Relaxed structures from a DFT study of a regular In-O bond near the interface of amorphous Al2O3 on amorphous InGaZnO4

They can include metastable forms and reference structures, such as a clean host or a free molecule. Learned potentials proposed many of the starting structures, and made any amorphous part.

A reaction's end (Al52Ga20H2In20O158Zn20), relaxed in r2SCAN:
272
Lattice="11 0 0 0 11 0 0 0 25.6374" pbc="T T T"
O 7.56 9.424 0.236
O 0.349 9.897 0.163
Ga 8.286 3.714 0.288
In 2.569 3.909 0.491
Zn 6.879 0.204 0.627
O 5.674 7.152 0.64
Zn 3.607 0.49 0.686
In 9.485 9.017 0.859
O 8.97 5.326 0.988
Ga 5.674 5.259 1.069
In 10.961 6.106 1.116
In 3.56 7.489 1.125
O 1.378 7.692 1.096
O 5.893 3.169 1.201
O 3.825 5.351 1.352
O 3.123 2.183 1.616
O 9.037 2.677 1.628
Zn 10.936 2.868 1.628
O 3.318 9.741 1.563
O 0.516 0.97 1.702
Zn 1.449 9.607 1.835
O 9.042 10.732 2.044
O 5.608 0.236 2.199
O 0.89 4.449 2.164
O 9.673 7.53 2.432
Ga 5.737 2.019 2.59
H 8.387 10.296 2.678
O 6.368 5.57 2.84
Zn 8.418 5.767 2.829
Ga 10.492 0.347 3.071
O 4.295 7.75 3.154
Ga 2.808 1.988 3.402
Zn 8.709 2.779 3.532
H 7.742 9.649 3.545
O 0.384 9.714 3.499
In 4.257 9.914 3.466
O 1.127 6.718 3.708
O 7.035 1.882 3.939
O 4.551 2.65 3.896
Zn 4.921 4.7 3.933
Ga 10.746 7.92 3.905
Ga 1.29 4.85 3.958
O 2.815 0.306 4.092
O 9.15 4.529 4.181
In 6.069 7.401 4.225
O 1.605 2.962 4.332
O 10.008 1.487 4.367
Zn 2.913 7.118 4.526
O 3.147 5.163 4.582
In 7.374 10.892 4.798
O 7.93 7.028 4.961
O 5.701 9.482 4.957
Zn 1.577 10.134 5.09
O 2.966 8.836 5.333
Ga 5.684 2.425 5.525
O 6.099 4.234 5.464
Zn 0.017 2.676 5.608
O 10.607 8.04 5.69
O 0.672 4.764 5.821
In 8.123 5.068 5.871
O 5.102 6.792 6.019
O 8.906 10.222 6.023
In 2.669 3.956 6.312
O 6.64 1.077 6.36
O 4.099 2.309 6.591
Zn 0.127 6.4 6.645
In 8.691 8.256 6.663
In 4.55 8.655 6.742
O 0.995 10.608 6.883
O 1.397 2.432 7.107
O 9.702 2.387 7.17
Zn 2.706 0.89 7.31
Zn 5.551 5.393 7.312
O 9.239 6.291 7.347
In 9.977 0.267 7.43
O 1.574 7.34 7.594
O 7.345 4.372 7.703
O 6.81 8.842 7.68
O 4.13 10.514 7.74
Ga 0.966 9.031 7.905
O 3.879 4.58 7.954
In 6.273 10.942 8.102
In 8.006 2.548 8.496
Ga 4.345 2.827 8.481
O 10.176 8.961 8.484
O 8.292 0.329 8.747
In 0.198 3.074 8.73
O 5.967 1.958 8.824
O 4.23 8.029 8.841
Zn 8.356 5.557 8.982
O 3.067 1.683 9.233
Zn 2.366 6.932 9.229
O 6.066 5.998 9.294
O 10.826 1.038 9.417
O 1.923 9.691 9.397
O 9.398 3.918 9.564
In 6.361 8.066 9.591
Ga 3.781 9.69 9.552
O 1.566 4.049 9.928
Zn 1.599 0.479 9.976
O 5.601 10.127 10.043
Ga 10.034 7.99 10.104
O 8.319 7.166 10.208
O 4.584 3.485 10.398
Ga 4.813 5.296 10.431
O 0.462 6.905 10.395
In 9.265 0.301 10.688
O 7.883 1.922 10.784
Zn 5.926 1.974 10.779
O 3.278 6.364 10.762
Ga 2.773 2.97 10.924
O 9.758 9.392 11.35
O 2.011 1.416 11.57
In 9.174 3.264 11.614
In 1.214 5.371 11.639
O 3.497 9.328 11.664
Zn 7.528 6.471 12.014
Ga 4.284 7.471 12.008
O 5.441 5.899 12.102
O 5.981 8.384 12.094
Zn 5.278 10.304 12.132
O 5.195 1.206 12.327
O 10.968 3.716 12.31
O 2.808 4.129 12.403
O 8.064 4.723 12.482
O 10.053 1.032 12.585
Ga 0.882 1.277 12.953
Ga 9.847 8.942 13.154
Ga 2.345 9.149 13.211
O 8.363 7.773 13.329
Zn 4.28 4.739 13.406
O 0.593 8.297 13.405
O 3.227 7.41 13.47
O 0.666 5.625 13.692
Ga 5.954 1.977 13.772
O 1.559 10.767 13.79
O 7.798 2.218 13.858
Ga 6.742 8.47 13.879
O 5.846 3.796 14.016
Al 0.066 4.027 14.114
Al 7.712 4.087 14.094
O 6.365 10.241 14.086
O 0.839 2.428 14.338
O 9.55 9.975 14.642
Al 0.685 7.036 14.659
In 9.31 1.08 14.786
O 9.422 3.898 14.857
O 3.155 9.284 15.041
O 7.423 5.596 15.071
O 4.104 5.709 15.274
Al 3.651 7.549 15.3
O 5.715 7.622 15.252
O 5.332 1.435 15.449
Al 1.957 10.469 15.537
O 10.241 7.277 15.628
Al 6.227 10.928 15.708
O 3.063 3.4 15.771
Al 5.784 5.723 15.833
O 1.998 6.822 15.766
O 0.684 4.269 16.029
Al 2.457 5.066 16.044
Al 8.676 6.503 15.993
Al 1.391 2.516 16.063
Al 9.849 9.01 16.158
O 7.864 0.317 16.258
O 2.24 0.997 16.276
O 8.174 8.239 16.327
O 0.537 9.677 16.319
Al 4.583 2.777 16.41
O 10.5 1.895 16.48
Al 9.776 3.592 16.668
O 5.707 4.13 16.772
O 5.557 9.745 16.806
Al 6.519 8.207 16.954
O 8.046 2.857 17.237
O 8.924 5.188 17.191
O 3.963 7.683 17.276
O 6.606 6.388 17.401
Al 7.25 4.388 17.61
O 2.774 10.199 17.72
Al 7.894 1.197 17.785
O 2.529 5.212 17.821
Al 4.211 9.319 17.848
O 4.273 1.973 17.933
O 1.536 2.59 18.025
Al 1.042 9.612 18.025
Al 2.639 1.064 18.125
Al 2.727 6.885 18.298
O 10.159 9.117 18.415
O 10.322 3.535 18.473
O 1.373 7.975 18.534
O 6.474 0.559 18.63
Al 10.882 1.807 18.621
Al 1.16 4.316 18.615
O 6.765 8.51 18.72
O 0.86 0.213 18.794
O 9.317 0.85 18.762
O 0.128 5.767 18.844
Al 9.462 5.07 19.183
Al 7.213 6.796 19.162
Al 10.704 7.456 19.228
O 7.475 4.77 19.328
O 8.955 6.862 19.326
Al 5.113 1.539 19.463
O 4.57 9.354 19.628
Al 9.493 10.309 19.604
Al 6.392 9.988 19.781
O 3.324 0.912 19.886
O 3.46 6.75 19.912
O 1.881 4.248 20.315
O 0.46 1.92 20.417
O 6.001 2.818 20.433
O 5.957 6.402 20.361
O 8.014 10.182 20.481
Al 0.999 0.201 20.679
Al 4.852 7.774 20.732
Al 6.163 4.633 20.782
O 2.09 9.753 20.809
O 5.574 0.372 20.861
O 9.79 4.701 20.898
Al 3.765 10.488 20.919
Al 2.961 5.478 21.026
O 0.123 7.483 20.958
O 10.475 10.344 21.03
O 6.212 8.797 21.447
Al 1.315 2.996 21.453
O 4.383 4.579 21.613
Al 1.686 8.169 21.733
Al 6.608 1.674 21.802
Al 0.069 5.777 21.765
O 3.623 8.216 22
O 1.828 6.272 22.123
Al 7.614 9.622 22.11
O 8.285 2.328 22.217
O 7.212 4.843 22.284
Al 8.9 4.18 22.357
O 1.028 0.473 22.494
O 2.711 2.468 22.482
O 0.434 3.961 22.608
O 3.879 10.919 22.723
Al 10.642 10.235 22.831
Al 4.156 3.389 22.913
O 7.002 0.098 22.982
O 9.788 5.917 23.033
O 9.079 9.062 22.956
O 5.628 2.425 23.104
O 0.813 8.862 23.227
Al 2.497 0.86 23.279
O 5.053 6.41 23.583
Al 4.161 7.871 23.625
Al 6.6 5.724 23.702
Al 9.28 7.433 23.697
Al 5.361 10.796 23.698
Al 8.722 1.704 23.843
O 10.021 0.509 24.145
O 9.32 3.526 24.176
O 7.598 7.134 24.19
O 5.374 9.097 24.225
Al 0.106 3.916 24.305
O 4.075 3.48 24.684
O 2.858 7.995 24.761
O 2.204 0.559 24.943
Al 5.728 2.634 25.01
Al 1.1 8.374 24.959
O 7.517 1.929 25.149
O 6.673 4.565 25.087
O 10.324 7.624 25.122
O 5.205 0.799 25.159
O 1.021 5.123 25.18
Al 6.548 8.178 25.191
O 0.573 2.564 25.327
Al 0.5 0.735 25.476

A reaction's end (Al52Ga20H2In20O158Zn20), relaxed in r2SCAN:
272
Lattice="11 0 0 0 11 0 0 0 25.6374" pbc="T T T"
O 7.6 9.492 0.161
O 0.286 9.914 0.235
Ga 8.304 3.751 0.314
In 2.577 3.949 0.498
O 5.718 7.201 0.643
Zn 6.953 0.242 0.683
Zn 3.552 0.535 0.681
In 9.419 9.084 1.04
Ga 5.698 5.299 1.079
O 8.969 5.332 1.09
In 3.584 7.524 1.083
O 1.4 7.72 1.13
O 5.84 3.213 1.176
In 10.956 6.141 1.171
O 3.845 5.397 1.304
O 3.078 2.197 1.645
O 9.083 2.667 1.617
Zn 10.988 2.887 1.646
O 3.346 9.809 1.606
O 0.391 0.96 1.74
Zn 1.465 9.643 1.845
O 0.936 4.466 2.179
H 6.864 8.057 2.18
O 5.829 0.261 2.358
O 9.679 7.528 2.524
O 8.78 10.577 2.466
Ga 5.799 2.1 2.575
H 7.371 8.35 2.654
O 6.392 5.546 2.863
Zn 8.437 5.8 2.95
Ga 10.352 0.292 3.09
O 4.322 7.704 3.1
Ga 2.84 2.022 3.444
Zn 8.85 2.872 3.521
O 0.395 9.724 3.496
In 4.259 9.879 3.514
O 1.071 6.71 3.704
O 7.16 2.072 3.821
O 4.597 2.668 3.894
Zn 5 4.689 3.971
Ga 1.342 4.867 3.973
Ga 10.75 7.968 3.972
O 2.886 0.357 4.163
In 7.356 10.911 4.159
O 9.339 4.555 4.261
Zn 2.89 7.107 4.278
O 1.622 3 4.362
In 6.019 7.344 4.363
O 10.096 1.459 4.489
O 3.212 5.173 4.559
O 5.962 9.427 4.595
O 7.915 6.901 5.035
Zn 1.582 10.185 5.045
O 2.935 8.825 5.133
Ga 5.713 2.426 5.516
O 6.17 4.232 5.535
O 8.76 10.052 5.487
Zn 0.12 2.947 5.669
O 10.651 8.111 5.771
O 0.85 4.906 5.897
O 6.628 0.928 5.978
In 8.273 4.988 5.977
O 5.016 6.811 6.154
In 2.791 4.045 6.386
In 9.747 0.547 6.497
O 4.136 2.325 6.59
In 8.676 8.236 6.625
Zn 0.286 6.527 6.746
O 0.808 10.747 6.735
In 3.852 8.301 6.949
O 9.708 2.633 7.027
Zn 2.726 0.93 7.105
O 1.486 2.524 7.179
O 4.126 10.4 7.319
Zn 5.637 5.385 7.39
O 9.406 6.288 7.402
O 1.73 7.681 7.619
In 6.337 10.815 7.673
O 7.415 4.431 7.806
O 7.025 8.805 7.807
Ga 0.795 9.293 7.902
O 3.983 4.503 8.04
O 8.422 0.407 8.162
In 8.067 2.549 8.518
Ga 4.393 2.71 8.564
O 10.094 9.028 8.609
O 6.057 1.877 8.656
In 0.234 3.044 8.802
Zn 8.53 5.508 9.04
O 3.308 1.168 9.123
O 4.176 8.325 9.058
Ga 3.856 10.219 9.232
O 5.913 6.108 9.274
O 1.932 9.761 9.352
O 10.93 1.107 9.528
O 9.428 3.802 9.649
Zn 2.238 7.597 9.588
In 6.29 8.143 9.663
O 5.68 10.389 9.816
O 1.682 3.891 10.011
In 9.337 10.935 10.019
Zn 1.627 0.517 10.117
Ga 9.974 7.894 10.132
O 8.305 7.063 10.23
Ga 4.68 5.279 10.341
O 4.527 3.414 10.389
O 0.474 6.915 10.377
Zn 6.092 1.267 10.56
O 8.044 1.516 10.592
O 3.19 6.402 10.766
Ga 2.87 3 11.196
O 9.752 9.362 11.298
In 1.196 5.319 11.6
O 2.173 1.391 11.7
In 9.185 2.849 11.727
O 3.386 9.36 11.812
O 5.43 5.923 12.017
Zn 7.522 6.277 11.971
Ga 4.221 7.504 11.968
O 5.896 8.478 11.956
O 5.205 1.218 12.24
O 10.956 3.667 12.262
O 8.116 4.535 12.393
Zn 5.005 10.321 12.382
O 2.831 4.229 12.538
O 10.109 1.05 12.742
Ga 0.928 1.26 13.033
Ga 9.799 8.94 13.102
O 8.306 7.748 13.214
Ga 2.292 9.12 13.311
Zn 4.35 4.889 13.429
O 0.549 8.277 13.407
O 3.259 7.359 13.502
O 0.586 5.612 13.64
Ga 5.926 2.032 13.683
O 7.782 2.178 13.754
Ga 6.695 8.435 13.764
O 1.532 10.749 13.902
O 5.871 3.837 14.016
Al 0.065 3.991 14.054
Al 7.75 4.057 14.051
O 6.255 10.19 14.058
O 0.985 2.503 14.337
Al 0.656 6.987 14.641
O 9.494 9.935 14.597
In 9.311 1.069 14.775
O 9.438 3.796 14.836
O 7.473 5.581 15.03
O 3.129 9.242 15.097
O 5.743 7.609 15.217
O 4.132 5.701 15.338
Al 3.654 7.515 15.318
O 5.32 1.448 15.373
O 10.217 7.241 15.609
Al 1.957 10.444 15.64
O 1.983 6.784 15.74
Al 6.19 10.929 15.663
O 3.079 3.406 15.828
Al 5.834 5.691 15.819
Al 8.653 6.492 16.04
Al 1.415 2.522 16.08
O 0.672 4.268 16.081
Al 2.458 5.055 16.079
Al 9.84 8.979 16.067
O 7.831 0.311 16.215
O 2.257 1 16.309
Al 4.602 2.762 16.409
O 8.194 8.245 16.356
O 0.482 9.669 16.369
O 10.539 1.872 16.473
Al 9.827 3.576 16.66
O 5.751 4.103 16.771
O 5.539 9.752 16.792
Al 6.52 8.219 16.929
O 8.079 2.808 17.234
O 8.934 5.147 17.188
O 3.969 7.668 17.29
O 6.653 6.391 17.363
Al 7.287 4.323 17.618
O 2.74 10.168 17.705
Al 7.902 1.152 17.769
Al 4.2 9.313 17.847
O 4.303 1.941 17.929
O 2.529 5.215 17.853
Al 2.642 1.058 18.145
O 1.546 2.585 18.06
Al 0.997 9.589 18.08
Al 2.742 6.88 18.332
O 10.322 3.517 18.494
O 6.489 0.536 18.644
Al 10.888 1.792 18.633
Al 1.159 4.31 18.634
O 1.382 7.952 18.563
O 10.191 9.098 18.55
O 6.75 8.503 18.711
O 0.873 0.211 18.829
O 9.325 0.816 18.754
O 0.123 5.753 18.885
Al 7.21 6.789 19.143
Al 9.463 5.049 19.209
O 7.474 4.742 19.329
O 8.947 6.837 19.329
Al 10.7 7.442 19.271
Al 5.124 1.518 19.471
O 4.558 9.349 19.634
Al 9.483 10.304 19.652
Al 6.387 9.972 19.789
O 3.341 0.897 19.891
O 3.467 6.742 19.945
O 1.879 4.25 20.344
O 5.957 6.391 20.348
O 0.448 1.923 20.445
O 5.996 2.805 20.455
O 7.997 10.179 20.51
Al 0.977 0.207 20.716
Al 4.852 7.767 20.74
Al 6.163 4.626 20.784
O 2.071 9.765 20.849
O 5.572 0.356 20.879
O 9.779 4.71 20.94
Al 3.761 10.479 20.947
O 0.113 7.48 21.001
Al 2.957 5.477 21.058
O 10.449 10.373 21.082
Al 1.301 3.003 21.475
O 6.208 8.78 21.46
O 4.385 4.575 21.636
Al 6.604 1.661 21.818
Al 0.066 5.784 21.809
Al 1.669 8.177 21.77
O 3.619 8.246 22.006
Al 7.597 9.618 22.136
O 1.834 6.283 22.157
O 8.272 2.342 22.251
O 7.196 4.852 22.301
Al 8.883 4.194 22.389
O 1.003 0.477 22.534
O 2.696 2.461 22.499
O 0.441 3.977 22.64
O 3.871 10.939 22.76
Al 4.148 3.371 22.917
Al 10.614 10.245 22.871
O 6.994 0.107 23.007
O 9.068 9.078 22.987
O 5.614 2.395 23.13
O 9.797 5.939 23.088
Al 2.473 0.86 23.309
O 0.774 8.861 23.274
O 5.036 6.442 23.608
Al 4.149 7.909 23.632
Al 6.586 5.752 23.709
Al 5.354 10.838 23.741
Al 9.291 7.463 23.757
Al 8.707 1.722 23.873
O 10.003 0.533 24.189
O 9.317 3.543 24.208
O 7.591 7.158 24.18
O 5.363 9.129 24.237
Al 0.103 3.94 24.335
O 4.062 3.476 24.686
O 2.838 8.053 24.768
O 2.151 0.539 24.97
Al 5.715 2.642 25.027
Al 1.054 8.396 25.012
O 6.694 4.606 25.103
O 5.202 0.807 25.237
O 7.507 1.953 25.184
O 1.001 5.154 25.216
O 10.277 7.663 25.225
Al 6.569 8.227 25.166
O 0.587 2.581 25.349
Al 0.444 0.747 25.505

A reaction's end (Al52Ga20H2In20O158Zn20), relaxed in r2SCAN:
272
Lattice="11 0 0 0 11 0 0 0 25.6374" pbc="T T T"
O 7.574 9.472 0.206
Ga 8.273 3.638 0.337
O 0.25 9.894 0.258
In 2.564 3.929 0.514
Zn 6.709 0.127 0.651
Zn 3.479 0.548 0.695
O 5.685 7.16 0.65
In 9.396 9.041 1.039
Ga 5.683 5.262 1.072
In 10.944 6.101 1.13
In 3.561 7.488 1.106
O 1.381 7.686 1.111
O 5.848 3.165 1.17
O 8.998 5.172 1.151
O 3.832 5.365 1.311
O 9.085 2.477 1.62
O 3.314 9.824 1.598
O 3.113 2.201 1.686
Zn 10.99 2.881 1.681
O 0.479 0.958 1.774
Zn 1.452 9.577 1.843
H 8.86 0.765 1.871
O 0.928 4.475 2.183
O 8.923 10.868 2.339
O 5.777 0.218 2.413
O 9.742 7.504 2.477
Ga 5.746 2.092 2.595
O 6.415 5.502 2.817
H 7.278 8.63 2.807
Zn 8.476 5.75 2.988
O 4.277 7.734 3.092
Ga 10.579 0.303 3.219
Ga 2.835 2.032 3.495
Zn 8.857 2.823 3.548
O 0.431 9.674 3.526
In 4.15 9.877 3.536
O 1.19 6.737 3.746
O 7.178 2.002 3.75
O 4.597 2.652 3.942
In 6.281 7.545 3.881
Ga 1.373 4.89 3.986
Ga 10.791 7.896 3.964
Zn 5.064 4.838 4.091
O 2.786 0.355 4.205
In 7.226 10.901 4.218
O 1.581 3.021 4.343
O 9.393 4.472 4.283
O 10.144 1.46 4.543
Zn 3.03 7.084 4.489
O 3.23 5.141 4.625
O 5.761 9.505 4.838
O 8.017 6.832 4.884
Zn 1.6 10.073 5.182
O 3.022 8.824 5.261
O 8.74 10.079 5.388
O 6.244 4.202 5.514
Ga 5.685 2.452 5.551
Zn 0.115 2.997 5.693
O 10.596 8.115 5.735
O 5.245 6.777 5.827
O 0.831 4.936 5.917
O 6.714 1.037 6.024
In 8.274 4.982 5.961
In 9.737 0.539 6.507
In 2.766 4.124 6.478
In 8.592 8.219 6.468
O 4.145 2.415 6.639
In 4.666 8.585 6.638
Zn 0.19 6.536 6.786
O 0.76 10.738 6.784
Zn 2.742 0.998 7.122
O 9.732 2.627 7.066
O 1.493 2.563 7.202
Zn 5.662 5.458 7.289
O 4.248 10.582 7.272
O 9.287 6.357 7.388
O 6.882 8.835 7.623
O 1.494 7.633 7.692
In 6.399 10.964 7.747
O 7.411 4.424 7.79
Ga 0.786 9.299 7.989
O 4.044 4.592 8.07
O 8.461 0.418 8.191
In 8.107 2.588 8.543
Ga 4.418 2.76 8.601
O 6.09 1.937 8.723
O 10.085 9.136 8.744
In 0.235 3.072 8.837
O 4.263 8.339 8.784
Zn 8.435 5.569 9.041
O 3.343 1.216 9.116
Ga 3.878 10.196 9.116
O 5.998 6.149 9.21
O 2.014 9.808 9.335
Zn 2.375 7.469 9.363
O 10.979 1.163 9.628
In 6.306 8.189 9.632
O 9.424 3.865 9.668
O 5.696 10.381 9.801
O 1.685 3.97 10.004
Zn 1.709 0.547 10.133
In 9.409 10.943 10.063
O 8.293 7.139 10.242
Ga 9.998 7.928 10.204
Ga 4.737 5.327 10.271
O 4.53 3.471 10.407
O 0.483 6.937 10.429
Zn 6.124 1.267 10.6
O 8.076 1.516 10.601
O 3.281 6.477 10.684
Ga 2.858 3.086 11.201
O 9.757 9.382 11.39
In 1.145 5.368 11.627
O 2.199 1.464 11.717
In 9.193 2.868 11.733
O 3.397 9.365 11.828
O 5.464 5.944 11.977
Zn 7.538 6.305 11.979
Ga 4.24 7.532 11.955
O 5.912 8.505 11.957
O 5.211 1.228 12.252
O 10.972 3.666 12.276
O 8.135 4.557 12.408
Zn 4.989 10.336 12.409
O 2.807 4.325 12.536
O 10.106 1.071 12.769
Ga 0.931 1.288 13.024
Ga 9.799 8.949 13.178
O 8.309 7.745 13.264
Ga 2.284 9.102 13.301
Zn 4.362 4.944 13.395
O 3.277 7.338 13.489
O 0.549 8.278 13.462
Ga 5.916 2.056 13.694
O 0.529 5.625 13.68
O 7.769 2.192 13.766
Ga 6.69 8.442 13.771
O 1.538 10.758 13.867
O 5.862 3.865 14.011
Al 0.056 3.989 14.07
Al 7.751 4.066 14.057
O 6.246 10.194 14.069
O 0.983 2.508 14.355
Al 0.634 6.991 14.694
O 9.495 9.938 14.676
In 9.299 1.07 14.789
O 9.434 3.784 14.854
O 7.475 5.576 15.05
O 3.119 9.235 15.088
O 5.73 7.603 15.219
O 4.126 5.695 15.345
Al 3.654 7.509 15.311
O 5.306 1.453 15.375
Al 1.945 10.451 15.597
O 10.218 7.25 15.688
Al 6.175 10.932 15.669
O 3.069 3.398 15.842
Al 5.827 5.675 15.816
O 1.989 6.778 15.753
Al 1.411 2.516 16.095
O 0.668 4.263 16.117
Al 2.462 5.05 16.088
Al 8.643 6.499 16.062
O 7.808 0.325 16.225
Al 9.835 8.986 16.172
O 2.252 0.987 16.311
Al 4.591 2.757 16.416
O 8.17 8.242 16.376
O 0.51 9.665 16.362
O 10.533 1.864 16.497
Al 9.819 3.571 16.674
O 5.742 4.091 16.773
O 5.53 9.751 16.797
Al 6.496 8.207 16.931
O 8.923 5.142 17.206
O 8.069 2.808 17.255
O 3.964 7.667 17.3
O 6.634 6.377 17.372
Al 7.272 4.324 17.624
O 2.755 10.175 17.741
Al 7.882 1.153 17.78
O 4.296 1.934 17.935
O 2.526 5.209 17.864
Al 4.203 9.308 17.86
Al 2.641 1.05 18.146
O 1.541 2.568 18.069
Al 1.022 9.587 18.063
Al 2.732 6.876 18.334
O 10.316 3.508 18.505
O 10.156 9.087 18.47
Al 10.873 1.777 18.622
Al 1.143 4.301 18.622
O 1.368 7.952 18.568
O 6.474 0.527 18.659
O 6.72 8.491 18.718
O 0.85 0.189 18.829
O 9.306 0.802 18.756
O 0.11 5.747 18.878
Al 7.19 6.779 19.148
Al 9.449 5.045 19.203
O 7.455 4.741 19.337
O 8.932 6.838 19.331
Al 10.687 7.434 19.254
Al 5.111 1.513 19.478
Al 9.469 10.279 19.628
O 4.547 9.341 19.652
Al 6.372 9.963 19.794
O 3.33 0.897 19.9
O 3.446 6.737 19.954
O 1.85 4.238 20.345
O 0.424 1.898 20.441
O 5.942 6.385 20.363
O 5.982 2.8 20.459
O 7.989 10.15 20.505
Al 0.953 0.185 20.707
Al 6.151 4.62 20.791
Al 4.834 7.756 20.755
O 5.563 0.349 20.892
O 9.758 4.702 20.934
O 2.059 9.75 20.852
Al 3.741 10.473 20.941
O 0.098 7.472 20.99
Al 2.934 5.461 21.055
O 10.436 10.326 21.063
Al 1.27 2.986 21.468
O 6.186 8.773 21.481
O 4.362 4.56 21.639
Al 6.588 1.657 21.815
Al 0.041 5.772 21.797
Al 1.658 8.158 21.768
O 3.599 8.22 22.023
Al 7.585 9.604 22.135
O 8.257 2.319 22.247
O 1.804 6.26 22.157
O 7.187 4.831 22.308
Al 8.878 4.169 22.391
O 0.972 0.454 22.525
O 2.666 2.446 22.5
O 0.39 3.935 22.638
O 3.842 10.918 22.754
Al 4.12 3.354 22.917
Al 10.596 10.219 22.861
O 6.987 0.092 23.017
O 9.05 9.056 22.989
O 5.588 2.374 23.128
O 9.776 5.917 23.084
Al 2.441 0.84 23.298
O 0.758 8.843 23.276
O 5.034 6.424 23.608
Al 4.143 7.887 23.646
Al 6.58 5.726 23.721
Al 5.329 10.811 23.714
Al 9.271 7.439 23.751
Al 8.674 1.677 23.866
O 9.984 0.503 24.194
O 9.292 3.501 24.221
O 7.584 7.131 24.216
Al 0.078 3.894 24.338
O 5.362 9.113 24.256
O 4.038 3.45 24.688
O 2.831 8.041 24.777
O 2.117 0.52 24.958
Al 5.696 2.631 25.018
Al 1.044 8.375 25.008
O 6.678 4.566 25.103
O 5.144 0.782 25.219
O 7.473 1.914 25.18
O 0.993 5.114 25.195
O 10.257 7.635 25.216
Al 6.55 8.191 25.205
O 0.554 2.553 25.38
Al 0.425 0.724 25.521
